Relaxed structures: Pm-3m CsAu(110) on R-3c Al2O3(0001)

4 cells of CsAu(110) on 5 of Al2O3(0001), with [001] along [10-10]; the film is strained by −0.3% and −2.3% in the plane and +1.1% along its normal. The learned potential PET-MAD placed the film on the substrate, for up to three pairs of terminations. DFT then relaxed up to 6 Å on each side of the interface, with the rest of the substrate held and the rest of the film rigid, and the same atoms of each slab alone.

The interface (80 Al, 32 Au, 32 Cs and 120 O atoms), relaxed in r2SCAN+rVV10:
264
Lattice="0 8.2256 0 -11.8726 -4.1128 0 0 0 53.76" pbc="T T F"
Al -7.123 -1.37 7.273
Al -9.498 2.742 7.273
Al -4.748 2.742 7.273
Al 0.001 2.742 7.273
Al -2.374 6.855 7.273
O -11.069 -2.845 7.466
O -8.802 -1.332 7.465
O -4.053 -1.332 7.465
O -10.998 0.062 7.466
O -6.249 0.062 7.466
O -1.5 0.062 7.466
O -8.694 1.268 7.466
O -3.945 1.268 7.466
O -11.176 2.781 7.465
O -6.427 2.781 7.465
O -1.678 2.781 7.465
O -8.623 4.175 7.466
O -3.874 4.175 7.466
O -6.32 5.381 7.466
O -1.571 5.381 7.466
Al -9.498 -2.743 8.349
Al -7.123 1.37 8.349
Al -2.374 1.37 8.349
Al -4.749 5.483 8.349
Al 0 5.483 8.349
Al -9.498 0 8.612
Al -4.749 0 8.612
Al 0 0 8.612
Al -7.123 4.112 8.612
Al -2.374 4.112 8.612
O -8.02 -2.742 9.614
O -10.239 -1.463 9.612
O -5.489 -1.463 9.612
O -7.861 0.089 9.613
O -3.112 0.089 9.613
O -10.395 1.371 9.614
O -5.646 1.371 9.614
O -0.896 1.371 9.614
O -7.864 2.649 9.612
O -3.115 2.649 9.612
O -10.235 4.202 9.613
O -5.486 4.202 9.613
O -0.737 4.202 9.613
O -3.271 5.484 9.614
O -0.74 6.762 9.612
Al -7.123 -1.372 10.487
Al -9.498 2.741 10.487
Al -4.749 2.741 10.487
Al 0 2.741 10.487
Al -2.374 6.854 10.487
Al -9.498 -2.742 10.944
Al -7.124 1.371 10.944
Al -2.375 1.371 10.944
Al -4.749 5.484 10.944
Al 0 5.484 10.944
O -11.145 -2.631 11.79
O -8.578 -1.371 11.79
O -11.145 -0.111 11.79
O -6.396 -0.111 11.79
O -1.647 -0.111 11.79
O -8.771 1.482 11.79
O -4.022 1.482 11.79
O -10.953 2.742 11.79
O -6.203 2.742 11.79
O -1.454 2.742 11.79
O -8.771 4.001 11.79
O -4.022 4.001 11.79
O -6.396 5.595 11.79
O -1.647 5.595 11.79
O -3.829 6.855 11.79
Al -9.498 0 12.628
Al -4.749 0 12.628
Al 0 0 12.628
Al -7.124 4.113 12.628
Al -2.374 4.113 12.628
Al -7.124 -1.371 13.111
Al -9.498 2.742 13.111
Al -4.749 2.742 13.111
Al 0 2.742 13.111
Al -2.374 6.855 13.111
O -10.225 -1.259 13.949
O -5.476 -1.259 13.949
O -8.044 0 13.949
O -3.295 0 13.949
O -10.225 1.26 13.949
O -5.476 1.26 13.949
O -0.727 1.259 13.949
O -7.851 2.853 13.949
O -3.102 2.853 13.949
O -10.418 4.113 13.949
O -5.669 4.113 13.949
O -0.92 4.113 13.949
O -7.851 5.372 13.949
O -3.102 5.372 13.949
O -0.727 6.966 13.949
Al -9.498 -2.742 14.787
Al -7.124 1.371 14.787
Al -2.374 1.371 14.787
Al -4.749 5.484 14.787
Al 0 5.484 14.787
Al -9.498 0 15.269
Al -4.749 0 15.269
Al 0 0 15.269
Al -7.124 4.113 15.269
Al -2.374 4.113 15.269
O -10.953 -2.742 16.107
O -8.771 -1.482 16.107
O -11.145 0.111 16.107
O -6.396 0.111 16.107
O -1.647 0.111 16.107
O -8.578 1.371 16.107
O -3.829 1.371 16.107
O -11.145 2.631 16.107
O -6.396 2.63 16.107
O -1.647 2.631 16.107
O -8.771 4.224 16.107
O -4.022 4.224 16.107
O -6.203 5.484 16.107
O -1.454 5.484 16.107
O -4.022 6.743 16.107
Al -7.124 -1.371 16.945
Al -9.498 2.742 16.945
Al -4.749 2.742 16.945
Al 0 2.742 16.945
Al -2.374 6.855 16.945
Al -9.498 -2.742 17.428
Al -7.124 1.371 17.428
Al -2.374 1.371 17.428
Al -4.749 5.484 17.428
Al 0 5.484 17.428
O -7.851 -2.631 18.266
O -10.418 -1.371 18.266
O -5.669 -1.371 18.266
O -7.851 -0.111 18.266
O -3.102 -0.111 18.266
O -10.225 1.482 18.266
O -5.476 1.482 18.266
O -0.727 1.482 18.266
O -8.044 2.742 18.266
O -3.295 2.742 18.266
O -10.225 4.001 18.266
O -5.476 4.001 18.266
O -0.727 4.001 18.266
O -3.102 5.595 18.266
O -0.92 6.855 18.266
Al -9.522 -0.024 19.127
Al -4.766 -0.027 19.128
Al -0.012 0.024 19.122
Al -2.34 4.115 19.131
Al -7.109 4.142 19.159
Al -9.493 2.742 19.453
Al -4.737 2.739 19.467
Al -7.131 -1.359 19.623
Al -0.009 2.738 19.614
Al -2.37 6.857 19.612
O -11.123 -2.842 20.425
O -4.035 -1.26 20.435
O -10.961 0.002 20.425
O -6.218 0.012 20.443
O -1.446 0.013 20.418
O -1.66 2.84 20.431
O -6.412 5.375 20.449
O -1.651 5.361 20.423
O -8.792 -1.258 20.453
O -8.767 1.372 20.511
O -4.023 1.359 20.517
O -11.028 2.811 20.478
O -6.271 2.816 20.526
O -8.618 4.057 20.495
O -3.919 4.06 20.525
Al -9.536 -2.686 21.508
Al -2.329 1.371 21.505
Al -0.019 5.44 21.474
Al -4.754 5.532 21.51
Al -7.11 1.325 21.563
Al -0.008 0.034 21.727
Al -9.538 -0.052 21.758
Al -4.738 -0.039 21.755
Al -2.349 4.123 21.765
Al -7.124 4.174 21.828
Al -9.492 2.725 21.976
Al -4.758 2.748 22.007
O -10.36 1.331 22.542
O -10.271 4.184 22.529
O -0.686 6.81 22.495
O -8 -2.721 22.632
O -5.482 -1.407 22.634
O -3.135 0.037 22.587
O -7.95 0.06 22.615
O -5.577 1.32 22.597
O -0.857 1.328 22.599
O -7.857 2.714 22.574
O -3.113 2.707 22.597
O -5.517 4.209 22.599
O -0.788 4.191 22.599
O -3.204 5.487 22.598
O -10.287 -1.407 22.68
Al -7.118 -1.333 23.241
Al -0.094 2.743 23.241
Al -2.262 6.854 23.159
Cs -4.056 1.048 25.144
Cs -9.553 4.716 25.137
Cs -9.688 0.884 25.177
Cs -4.331 4.719 25.178
Au -1.37 6.885 25.547
Au -6.775 -1.188 25.727
Au -0.295 2.724 25.733
Au -6.886 2.656 26.254
Au -11.283 2.822 27.765
Au -5.206 -1.199 28.058
Au -11.052 -1.374 28.28
Cs -2.112 0.734 28.444
Au -5.04 2.742 28.427
Cs -2.122 4.82 28.391
Cs -8.003 4.863 28.543
Cs -8.14 0.71 28.608
Cs -10.999 -3.389 31.395
Au -8.031 -1.333 31.395
Cs -10.999 0.724 31.395
Cs -5.063 0.724 31.395
Au -8.031 2.78 31.395
Au -2.095 2.78 31.395
Cs -5.063 4.836 31.395
Au -2.095 6.893 31.395
Au -10.999 -1.333 34.404
Au -5.063 -1.333 34.404
Cs -8.031 0.724 34.404
Cs -2.095 0.724 34.404
Au -10.999 2.78 34.404
Au -5.063 2.78 34.404
Cs -8.031 4.836 34.404
Cs -2.095 4.836 34.404
Cs -10.999 -3.389 37.413
Au -8.031 -1.333 37.413
Cs -10.999 0.724 37.413
Cs -5.063 0.724 37.413
Au -8.031 2.78 37.413
Au -2.095 2.78 37.413
Cs -5.063 4.836 37.413
Au -2.095 6.893 37.413
Au -10.999 -1.333 40.422
Au -5.063 -1.333 40.422
Cs -8.031 0.724 40.422
Cs -2.095 0.724 40.422
Au -10.999 2.78 40.422
Au -5.063 2.78 40.422
Cs -8.031 4.836 40.422
Cs -2.095 4.836 40.422
Cs -11 -3.39 43.382
Cs -11 0.723 43.382
Cs -5.064 0.723 43.382
Cs -5.064 4.836 43.382
Au -8.025 -1.33 43.462
Au -8.025 2.783 43.462
Au -2.089 2.783 43.462
Au -2.089 6.895 43.462
Au -11.009 -1.331 46.282
Au -5.072 -1.331 46.282
Au -11.009 2.782 46.282
Au -5.072 2.782 46.282
Cs -8.036 0.72 46.468
Cs -2.1 0.72 46.468
Cs -8.036 4.833 46.468
Cs -2.1 4.833 46.468

The strained slab of Pm-3m CsAu(110) alone (32 Au and 32 Cs atoms), relaxed in r2SCAN+rVV10:
64
Lattice="0 8.2256 0 -11.8726 -4.1128 0 0 0 34.56" pbc="T T F"
Cs -10.949 -3.397 6.72
Cs -10.949 0.716 6.72
Cs -5.013 0.716 6.72
Cs -5.013 4.829 6.72
Au -7.985 -1.339 6.912
Au -7.985 2.774 6.912
Au -2.049 2.774 6.912
Au -2.049 6.886 6.912
Au -10.951 -1.34 9.726
Au -5.014 -1.34 9.726
Au -10.951 2.772 9.726
Au -5.014 2.772 9.726
Cs -7.981 0.715 9.807
Cs -2.045 0.715 9.807
Cs -7.981 4.827 9.807
Cs -2.045 4.827 9.807
Cs -10.947 -3.399 12.767
Au -7.979 -1.342 12.767
Cs -10.947 0.714 12.767
Cs -5.011 0.714 12.767
Au -7.979 2.77 12.767
Au -2.043 2.77 12.767
Cs -5.011 4.827 12.767
Au -2.043 6.883 12.767
Au -10.947 -1.342 15.776
Au -5.011 -1.342 15.776
Cs -7.979 0.714 15.776
Cs -2.043 0.714 15.776
Au -10.947 2.77 15.776
Au -5.011 2.77 15.776
Cs -7.979 4.827 15.776
Cs -2.043 4.827 15.776
Cs -10.947 -3.399 18.785
Au -7.979 -1.342 18.785
Cs -10.947 0.714 18.785
Cs -5.011 0.714 18.785
Au -7.979 2.77 18.785
Au -2.043 2.77 18.785
Cs -5.011 4.827 18.785
Au -2.043 6.883 18.785
Au -10.947 -1.342 21.794
Au -5.011 -1.342 21.794
Cs -7.979 0.714 21.794
Cs -2.043 0.714 21.794
Au -10.947 2.77 21.794
Au -5.011 2.77 21.794
Cs -7.979 4.827 21.794
Cs -2.043 4.827 21.794
Cs -10.948 -3.399 24.753
Au -7.973 -1.34 24.834
Cs -10.948 0.713 24.753
Cs -5.012 0.713 24.753
Au -7.973 2.773 24.834
Au -2.037 2.773 24.834
Cs -5.012 4.826 24.753
Au -2.037 6.886 24.834
Au -10.957 -1.341 27.654
Au -5.021 -1.341 27.654
Au -10.957 2.772 27.654
Au -5.021 2.772 27.654
Cs -7.984 0.711 27.84
Cs -2.048 0.711 27.84
Cs -7.984 4.823 27.84
Cs -2.048 4.823 27.84
